Relaxed point defects in Ca3MoO6 (R-3)

Each is one defect in a periodic cell, named by the atoms that it adds and removes. Nearby atoms may have rearranged, and its site needn't be the most stable one. Unless it was free, the lattice is the bulk crystal's, which may come from another functional.

Sr in place of one Ca atom (Ca23Mo8O48Sr, charge +1, atomic moments summing to 0.8 μB), relaxed in HSE06:
80
Lattice="0 0 -10.9386 -9.3468 5.3964 -3.6462 9.3468 5.3964 -3.6462" pbc="T T T"
O 0.58 9.348 -17.12
Ca -1.462 8.928 -16.009
O -4.063 6.617 -15.365
O 3.071 8.333 -15.386
O 5.254 6.612 -15.341
Mo -0.011 5.405 -14.576
O -0.94 9.547 -13.805
O 0.573 3.957 -13.477
O 7.799 5.547 -13.509
O -1.526 5.61 -13.44
O 0.937 6.613 -13.443
Ca -3.793 5.925 -13.189
Ca 5.512 5.889 -13.181
Ca 2.416 8.355 -13.238
Mo -4.67 2.702 -12.753
Mo 4.673 2.702 -12.76
Ca -6.96 5.042 -12.459
Ca -1.444 3.563 -12.318
Ca 2.307 5.037 -12.333
Ca -0.881 7.546 -12.319
O -5.605 6.886 -12.066
O 3.69 6.859 -12.051
O -3.136 7.912 -12.085
O 3.09 2.915 -11.706
O -3.705 3.969 -11.704
O 5.67 3.972 -11.723
O 0.585 9.311 -11.695
Mo 4.635 8.098 -10.946
O -0.979 4.166 -10.155
O -7.727 5.173 -10.249
O 1.588 5.166 -10.151
O -0.586 6.899 -10.152
O 0.98 1.181 -9.837
O -4.067 6.689 -9.828
O 5.242 6.7 -9.806
O 3.128 8.314 -9.819
Ca 6.11 4.564 -9.58
Ca 2.351 3.039 -9.528
Ca -3.228 4.562 -9.536
Ca 0.876 8.589 -9.493
Mo -9.167 5.303 -9.17
Mo 0.009 5.409 -9.101
Ca -6.034 6.29 -8.672
Ca 3.211 6.251 -8.691
Ca -2.335 7.768 -8.707
Sr -0.894 2.158 -8.615
O -3.24 2.486 -8.469
O -0.936 9.586 -8.464
O -5.302 4.128 -8.438
O 4.102 4.135 -8.435
O -1.585 5.622 -8.064
O 7.728 5.66 -8.08
O 0.996 6.688 -8.067
O 0.634 3.953 -8.01
Mo 4.684 2.722 -7.31
Mo 0.006 10.773 -7.307
O -5.66 6.833 -6.512
O 3.705 6.838 -6.517
O -3.091 7.881 -6.53
O -0.772 1.434 -6.253
O 3.154 2.917 -6.174
O -3.746 3.945 -6.208
O 5.63 3.94 -6.184
Ca -2.327 5.758 -5.905
Ca 1.454 7.228 -5.895
Ca 0.87 3.238 -5.822
Ca 6.994 5.768 -5.798
Ca -5.546 4.9 -5.072
Ca 3.8 4.881 -5.053
Ca -2.474 2.479 -4.971
O -0.967 4.204 -4.769
O -7.815 5.172 -4.788
O 1.525 5.186 -4.756
O -0.578 6.828 -4.761
O 1.052 1.19 -4.446
O -5.24 4.179 -2.902
O 4.056 4.178 -2.871
O -3.057 2.475 -2.816
Ca 1.458 1.836 -2.236
O -0.572 1.439 -1.102
